Relaxed structures from a DFT study of cyclo[CH(SiI2)CHCHCHCH] adsorbed on Si-terminated PtSi(011) (axes b < a < c)

They can include metastable forms and reference structures, such as a clean host or a free molecule. Learned potentials proposed many of the starting structures, and made any amorphous part.

A slab (C5H5I2Pt48Si49), relaxed in rev-vdW-DF2 with the first 48 atoms held:
109
Lattice="13.2958 0 0 -5.9615 11.8844 0 0 0 25" pbc="T T F"
Si 6.135 1.099 6
Si 12.101 1.52 6
Si 1.321 4.07 6
Si 7.286 4.491 6
Si -3.494 7.041 6
Si 2.472 7.462 6
Si 4.988 10.012 6
Si -2.342 10.433 6
Pt 3.877 0.831 6.859
Pt 8.06 2.352 6.859
Pt -0.938 3.802 6.859
Pt 3.245 5.323 6.859
Pt 7.544 6.773 6.859
Pt -1.569 8.294 6.859
Pt 2.729 9.744 6.859
Pt 6.912 11.265 6.859
Pt 10.164 0.376 7.21
Pt 1.167 1.826 7.21
Pt 5.35 3.347 7.21
Pt 9.648 4.797 7.21
Pt 0.535 6.318 7.21
Pt 4.834 7.768 7.21
Pt -4.279 9.289 7.21
Pt 0.019 10.739 7.21
Si 7.906 0.108 8.069
Si 10.422 2.658 8.069
Si 3.091 3.079 8.069
Si 5.607 5.629 8.069
Si -1.723 6.051 8.069
Si 0.793 8.601 8.069
Si 6.758 9.022 8.069
Si -4.021 11.572 8.069
Si 4.608 0.151 9.099
Si 7.124 2.701 9.099
Si -0.206 3.122 9.099
Si 2.31 5.672 9.099
Si 8.275 6.093 9.099
Si -2.505 8.643 9.099
Si 3.461 9.065 9.099
Si 5.977 11.615 9.099
Pt 0.567 0.984 9.958
Pt 4.866 2.433 9.958
Pt 9.049 3.955 9.958
Pt 0.051 5.405 9.958
Pt 4.234 6.926 9.958
Pt 8.533 8.376 9.958
Pt -0.58 9.897 9.958
Pt 3.719 11.347 9.958
Pt 1.548 7.921 10.247
Pt 6.95 0.469 10.289
Pt 11.178 1.967 10.269
Pt 2.135 3.439 10.259
Pt 6.362 4.933 10.256
Pt -2.681 6.393 10.257
Pt 5.802 9.384 10.273
Pt -3.268 10.881 10.25
Si 2.847 1.302 11.118
Si 8.951 1.633 11.136
Si -1.953 4.256 11.134
Si 4.136 4.6 11.114
Si 6.506 7.233 11.095
Si -0.724 7.613 11.117
Si 1.697 10.217 11.129
Si 7.779 10.58 11.096
Si 9.23 7.531 12.236
Si -0.427 1.243 12.29
Si 5.559 1.6 12.311
Si 8.082 4.152 12.292
Si 0.729 4.604 12.301
Si 3.247 7.155 12.274
Si -1.554 10.148 12.285
Si 4.398 10.569 12.282
Pt 0.878 6.934 12.93
Pt -3.928 9.87 12.947
Pt 5.749 3.927 13.027
Pt 10.566 0.994 13.057
Pt 1.551 2.43 13.066
Pt 10.054 5.376 13.073
Pt 5.224 8.359 13.059
Pt 0.407 11.283 13.143
Pt 3.567 0.416 13.189
Pt 7.85 1.869 13.226
Pt 3.035 4.86 13.187
Pt 7.258 6.329 13.156
Pt 2.474 9.334 13.19
Pt 6.692 10.828 13.202
Pt -1.21 3.433 13.265
Pt -1.812 7.924 13.357
Si 7.489 8.643 14.002
Si 1.281 0.181 14.178
Si 3.847 2.717 14.167
Si 9.789 3.125 14.189
Si -0.96 5.762 14.169
Si 4.981 6.08 14.159
Si 2.714 11.609 14.19
Si 0.299 8.976 14.263
Si -2.356 8.337 15.63
C -0.552 6.056 16.076
H 1.55 5.156 16.151
C 0.945 6.065 16.182
C 1.438 7.322 16.205
H 2.499 7.577 16.184
C 0.352 8.35 16.163
C -0.912 7.508 16.534
I 8.699 7.53 16.582
I -2.278 10.669 16.608
H -1.054 5.282 16.676
H 0.504 9.216 16.822
H -1.037 7.512 17.631

A slab (C5H5I2Pt48Si49), relaxed in rev-vdW-DF2 with the first 48 atoms held:
109
Lattice="13.2958 0 0 -5.9615 11.8844 0 0 0 25" pbc="T T F"
Si 6.135 1.099 6
Si 12.101 1.52 6
Si 1.321 4.07 6
Si 7.286 4.491 6
Si -3.494 7.041 6
Si 2.472 7.462 6
Si 4.988 10.012 6
Si -2.342 10.433 6
Pt 3.877 0.831 6.859
Pt 8.06 2.352 6.859
Pt -0.938 3.802 6.859
Pt 3.245 5.323 6.859
Pt 7.544 6.773 6.859
Pt -1.569 8.294 6.859
Pt 2.729 9.744 6.859
Pt 6.912 11.265 6.859
Pt 10.164 0.376 7.21
Pt 1.167 1.826 7.21
Pt 5.35 3.347 7.21
Pt 9.648 4.797 7.21
Pt 0.535 6.318 7.21
Pt 4.834 7.768 7.21
Pt -4.279 9.289 7.21
Pt 0.019 10.739 7.21
Si 7.906 0.108 8.069
Si 10.422 2.658 8.069
Si 3.091 3.079 8.069
Si 5.607 5.629 8.069
Si -1.723 6.051 8.069
Si 0.793 8.601 8.069
Si 6.758 9.022 8.069
Si -4.021 11.572 8.069
Si 4.608 0.151 9.099
Si 7.124 2.701 9.099
Si -0.206 3.122 9.099
Si 2.31 5.672 9.099
Si 8.275 6.093 9.099
Si -2.505 8.643 9.099
Si 3.461 9.065 9.099
Si 5.977 11.615 9.099
Pt 0.567 0.984 9.958
Pt 4.866 2.433 9.958
Pt 9.049 3.955 9.958
Pt 0.051 5.405 9.958
Pt 4.234 6.926 9.958
Pt 8.533 8.376 9.958
Pt -0.58 9.897 9.958
Pt 3.719 11.347 9.958
Pt 6.94 0.5 10.228
Pt 6.364 4.936 10.241
Pt 11.152 1.959 10.304
Pt 2.144 3.442 10.27
Pt -2.676 6.416 10.281
Pt 1.537 7.889 10.256
Pt 5.811 9.383 10.26
Pt -3.273 10.872 10.261
Si 1.735 10.212 10.978
Si 2.831 1.29 11.124
Si -1.948 4.268 11.112
Si 4.124 4.62 11.108
Si 6.524 7.237 11.113
Si 7.798 10.546 11.134
Si 8.909 1.648 11.19
Si -0.689 7.57 11.16
Si -0.476 1.204 12.295
Si 5.513 1.627 12.255
Si 8.052 4.187 12.287
Si 0.702 4.631 12.291
Si 3.257 7.1 12.269
Si 9.231 7.577 12.303
Si -1.619 10.104 12.315
Si 4.408 10.543 12.281
Pt 0.394 11.315 12.827
Pt 1.516 2.428 13.026
Pt 5.726 3.931 12.95
Pt 5.229 8.345 13.025
Pt 2.466 9.277 13.009
Pt 10.038 5.388 13.062
Pt 0.901 6.911 13.106
Pt -3.912 9.876 13.074
Pt 3.564 0.408 13.206
Pt 10.479 0.907 13.155
Pt -1.221 3.383 13.208
Pt 3.018 4.862 13.208
Pt 7.253 6.351 13.195
Pt 6.693 10.806 13.221
Pt -1.746 7.862 13.301
Pt 7.816 1.9 13.453
Si 3.785 2.708 14.092
Si 9.845 3.148 14.093
Si 0.304 9.175 14.121
Si 2.496 11.47 14.127
Si 1.285 0.179 14.189
Si -0.968 5.677 14.217
Si 4.979 6.088 14.18
Si 7.475 8.633 14.174
Si 7.277 1.945 15.764
C 0.758 9.845 15.907
C 1.894 10.961 15.93
H 1.105 8.937 16.436
H 2.779 10.562 16.45
C -0.386 10.485 16.613
C 7.249 0.268 16.741
H -1.344 9.978 16.744
I 9.477 3.186 16.76
I 5.566 3.405 16.919
C -0.117 11.722 17.052
H 5.142 0.474 17.589
H 7.822 0.46 17.666

A slab (C5H5I2Pt48Si49), relaxed in rev-vdW-DF2 with the first 48 atoms held:
109
Lattice="13.2958 0 0 -5.9615 11.8844 0 0 0 25" pbc="T T F"
Si 6.135 1.099 6
Si 12.101 1.52 6
Si 1.321 4.07 6
Si 7.286 4.491 6
Si -3.494 7.041 6
Si 2.472 7.462 6
Si 4.988 10.012 6
Si -2.342 10.433 6
Pt 3.877 0.831 6.859
Pt 8.06 2.352 6.859
Pt -0.938 3.802 6.859
Pt 3.245 5.323 6.859
Pt 7.544 6.773 6.859
Pt -1.569 8.294 6.859
Pt 2.729 9.744 6.859
Pt 6.912 11.265 6.859
Pt 10.164 0.376 7.21
Pt 1.167 1.826 7.21
Pt 5.35 3.347 7.21
Pt 9.648 4.797 7.21
Pt 0.535 6.318 7.21
Pt 4.834 7.768 7.21
Pt -4.279 9.289 7.21
Pt 0.019 10.739 7.21
Si 7.906 0.108 8.069
Si 10.422 2.658 8.069
Si 3.091 3.079 8.069
Si 5.607 5.629 8.069
Si -1.723 6.051 8.069
Si 0.793 8.601 8.069
Si 6.758 9.022 8.069
Si -4.021 11.572 8.069
Si 4.608 0.151 9.099
Si 7.124 2.701 9.099
Si -0.206 3.122 9.099
Si 2.31 5.672 9.099
Si 8.275 6.093 9.099
Si -2.505 8.643 9.099
Si 3.461 9.065 9.099
Si 5.977 11.615 9.099
Pt 0.567 0.984 9.958
Pt 4.866 2.433 9.958
Pt 9.049 3.955 9.958
Pt 0.051 5.405 9.958
Pt 4.234 6.926 9.958
Pt 8.533 8.376 9.958
Pt -0.58 9.897 9.958
Pt 3.719 11.347 9.958
Pt 11.163 1.942 10.233
Pt 2.146 3.441 10.247
Pt 6.357 4.931 10.246
Pt 6.954 0.478 10.266
Pt 1.538 7.909 10.282
Pt 5.805 9.392 10.27
Pt -3.266 10.881 10.253
Pt -2.699 6.4 10.372
Si -1.935 4.247 11.019
Si 2.861 1.296 11.111
Si 8.926 1.651 11.129
Si 4.127 4.615 11.119
Si 6.502 7.242 11.087
Si -0.69 7.59 11.141
Si 1.701 10.22 11.127
Si 7.798 10.56 11.116
Si 9.215 7.617 12.249
Si -0.415 1.214 12.266
Si 5.556 1.666 12.301
Si 8.051 4.216 12.302
Si 0.746 4.629 12.272
Si 3.224 7.175 12.287
Si -1.54 10.173 12.287
Si 4.377 10.562 12.296
Pt 10.535 0.99 13.014
Pt 1.571 2.434 12.997
Pt 5.722 3.975 13.031
Pt 5.209 8.386 13.038
Pt -3.875 9.909 13.012
Pt -1.243 3.422 13.083
Pt 0.891 6.913 13.109
Pt 0.43 11.383 13.052
Pt 3.599 0.431 13.198
Pt 3.024 4.884 13.209
Pt 7.236 6.412 13.168
Pt -1.769 7.911 13.24
Pt 2.427 9.332 13.207
Pt 6.692 10.834 13.202
Pt 7.873 1.946 13.266
Pt 9.971 5.472 13.318
Si -0.987 5.689 14.124
Si 7.485 8.709 14.104
Si 1.319 0.183 14.162
Si 3.818 2.723 14.165
Si 9.869 3.091 14.203
Si 4.937 6.142 14.168
Si 0.176 9.136 14.2
Si 2.688 11.637 14.174
Si 9.513 5.846 15.625
H 0.651 3.494 15.824
H 12.131 1.634 15.887
C -0.421 3.675 15.921
C 11.927 2.704 15.957
C -1.02 5.052 15.976
C 10.542 3.271 16.061
C 10.818 4.755 16.447
H -0.493 5.757 16.636
I 7.399 4.979 16.686
I -3.504 8.125 16.657
H 9.877 2.754 16.766
H 10.765 4.864 17.544

A slab (C5H5I2Pt48Si49), relaxed in rev-vdW-DF2 with the first 48 atoms held:
109
Lattice="13.2958 0 0 -5.9615 11.8844 0 0 0 25" pbc="T T F"
Si 6.135 1.099 6
Si 12.101 1.52 6
Si 1.321 4.07 6
Si 7.286 4.491 6
Si -3.494 7.041 6
Si 2.472 7.462 6
Si 4.988 10.012 6
Si -2.342 10.433 6
Pt 3.877 0.831 6.859
Pt 8.06 2.352 6.859
Pt -0.938 3.802 6.859
Pt 3.245 5.323 6.859
Pt 7.544 6.773 6.859
Pt -1.569 8.294 6.859
Pt 2.729 9.744 6.859
Pt 6.912 11.265 6.859
Pt 10.164 0.376 7.21
Pt 1.167 1.826 7.21
Pt 5.35 3.347 7.21
Pt 9.648 4.797 7.21
Pt 0.535 6.318 7.21
Pt 4.834 7.768 7.21
Pt -4.279 9.289 7.21
Pt 0.019 10.739 7.21
Si 7.906 0.108 8.069
Si 10.422 2.658 8.069
Si 3.091 3.079 8.069
Si 5.607 5.629 8.069
Si -1.723 6.051 8.069
Si 0.793 8.601 8.069
Si 6.758 9.022 8.069
Si -4.021 11.572 8.069
Si 4.608 0.151 9.099
Si 7.124 2.701 9.099
Si -0.206 3.122 9.099
Si 2.31 5.672 9.099
Si 8.275 6.093 9.099
Si -2.505 8.643 9.099
Si 3.461 9.065 9.099
Si 5.977 11.615 9.099
Pt 0.567 0.984 9.958
Pt 4.866 2.433 9.958
Pt 9.049 3.955 9.958
Pt 0.051 5.405 9.958
Pt 4.234 6.926 9.958
Pt 8.533 8.376 9.958
Pt -0.58 9.897 9.958
Pt 3.719 11.347 9.958
Pt 1.556 7.909 10.237
Pt -3.269 10.88 10.247
Pt 6.942 0.478 10.296
Pt 11.169 1.969 10.267
Pt 2.136 3.425 10.251
Pt 6.346 4.938 10.288
Pt -2.69 6.407 10.258
Pt 5.811 9.384 10.257
Si -0.709 7.611 11.039
Si 2.867 1.289 11.13
Si 8.945 1.636 11.141
Si -1.978 4.263 11.115
Si 6.542 7.236 11.106
Si 1.698 10.224 11.114
Si 7.803 10.551 11.121
Si 4.105 4.597 11.183
Si 3.251 7.163 12.231
Si -0.413 1.214 12.294
Si 5.559 1.629 12.316
Si 8.036 4.174 12.295
Si 0.731 4.548 12.258
Si 9.195 7.59 12.276
Si -1.557 10.143 12.321
Si 4.413 10.577 12.266
Pt 0.899 6.883 12.896
Pt 1.582 2.421 13.02
Pt 5.236 8.367 12.993
Pt -3.888 9.898 13.031
Pt 10.56 0.98 13.053
Pt 5.714 3.957 13.092
Pt 10.019 5.379 13.07
Pt -1.785 7.846 13.126
Pt 3.607 0.422 13.224
Pt 7.837 1.873 13.231
Pt -1.234 3.388 13.204
Pt 7.293 6.384 13.217
Pt 2.482 9.325 13.163
Pt 6.704 10.803 13.204
Pt 0.412 11.274 13.157
Pt 3.027 4.948 13.423
Si -1.021 5.703 14.075
Si 5.048 6.18 14.092
Si 0.275 8.919 14.139
Si 1.316 0.154 14.18
Si 3.845 2.696 14.226
Si 9.778 3.137 14.163
Si 7.514 8.677 14.216
Si 2.714 11.602 14.176
Si 2.08 5.743 15.505
C -0.736 6.041 15.968
C 0.243 8.313 16
C 0.607 6.796 16.224
C -1.755 7.084 16.333
C -1.211 8.317 16.387
H -0.814 5.106 16.541
H -2.811 6.854 16.476
I 4.204 6.993 16.581
H 0.882 8.982 16.599
H -1.763 9.237 16.587
I 1.86 3.767 17.116
H 0.808 6.718 17.313

A slab (C5H5I2Pt48Si49), relaxed in rev-vdW-DF2 with the first 48 atoms held:
109
Lattice="13.2958 0 0 -5.9615 11.8844 0 0 0 25" pbc="T T F"
Si 6.135 1.099 6
Si 12.101 1.52 6
Si 1.321 4.07 6
Si 7.286 4.491 6
Si -3.494 7.041 6
Si 2.472 7.462 6
Si 4.988 10.012 6
Si -2.342 10.433 6
Pt 3.877 0.831 6.859
Pt 8.06 2.352 6.859
Pt -0.938 3.802 6.859
Pt 3.245 5.323 6.859
Pt 7.544 6.773 6.859
Pt -1.569 8.294 6.859
Pt 2.729 9.744 6.859
Pt 6.912 11.265 6.859
Pt 10.164 0.376 7.21
Pt 1.167 1.826 7.21
Pt 5.35 3.347 7.21
Pt 9.648 4.797 7.21
Pt 0.535 6.318 7.21
Pt 4.834 7.768 7.21
Pt -4.279 9.289 7.21
Pt 0.019 10.739 7.21
Si 7.906 0.108 8.069
Si 10.422 2.658 8.069
Si 3.091 3.079 8.069
Si 5.607 5.629 8.069
Si -1.723 6.051 8.069
Si 0.793 8.601 8.069
Si 6.758 9.022 8.069
Si -4.021 11.572 8.069
Si 4.608 0.151 9.099
Si 7.124 2.701 9.099
Si -0.206 3.122 9.099
Si 2.31 5.672 9.099
Si 8.275 6.093 9.099
Si -2.505 8.643 9.099
Si 3.461 9.065 9.099
Si 5.977 11.615 9.099
Pt 0.567 0.984 9.958
Pt 4.866 2.433 9.958
Pt 9.049 3.955 9.958
Pt 0.051 5.405 9.958
Pt 4.234 6.926 9.958
Pt 8.533 8.376 9.958
Pt -0.58 9.897 9.958
Pt 3.719 11.347 9.958
Pt 11.174 1.966 10.248
Pt -3.259 10.88 10.238
Pt 6.958 0.471 10.257
Pt 2.128 3.449 10.296
Pt 6.355 4.94 10.267
Pt -2.678 6.397 10.252
Pt 1.531 7.91 10.288
Pt 5.792 9.378 10.258
Si 7.773 10.582 11.039
Si 2.845 1.311 11.114
Si 8.951 1.638 11.121
Si -1.947 4.26 11.13
Si 4.13 4.607 11.141
Si 6.504 7.234 11.116
Si 1.727 10.207 11.106
Si -0.71 7.568 11.184
Si -1.563 10.134 12.23
Si -0.411 1.23 12.321
Si 5.56 1.664 12.266
Si 8.068 4.185 12.295
Si 0.744 4.6 12.316
Si 3.222 7.145 12.295
Si 9.212 7.519 12.258
Si 4.381 10.561 12.275
Pt -3.915 9.854 12.897
Pt 10.554 0.984 13.031
Pt 10.063 5.393 13.021
Pt 0.421 11.338 12.993
Pt 5.746 3.951 13.053
Pt 0.899 6.928 13.092
Pt 5.205 8.351 13.071
Pt 6.695 10.817 13.125
Pt 3.63 0.412 13.164
Pt 7.851 1.889 13.203
Pt 1.558 2.361 13.157
Pt -1.208 3.393 13.224
Pt 3.022 4.845 13.231
Pt 7.247 6.359 13.204
Pt 2.478 9.355 13.216
Pt -1.788 7.92 13.425
Si 1.421 0.006 14.138
Si 7.46 8.675 14.075
Si 0.233 9.151 14.093
Si 3.861 2.689 14.177
Si 9.797 3.125 14.18
Si -0.97 5.667 14.226
Si 4.963 6.108 14.163
Si 2.699 11.648 14.216
Si -2.736 8.719 15.506
C 7.743 9.015 15.968
C -4.574 11.287 16
C -4.21 9.769 16.225
C 6.724 10.058 16.332
C 7.268 11.291 16.386
H 7.664 8.081 16.541
H 5.667 9.829 16.472
H 2.026 0.071 16.599
H 12.677 0.327 16.584
I -0.612 9.972 16.579
I -2.946 6.743 17.119
H -4.009 9.691 17.314
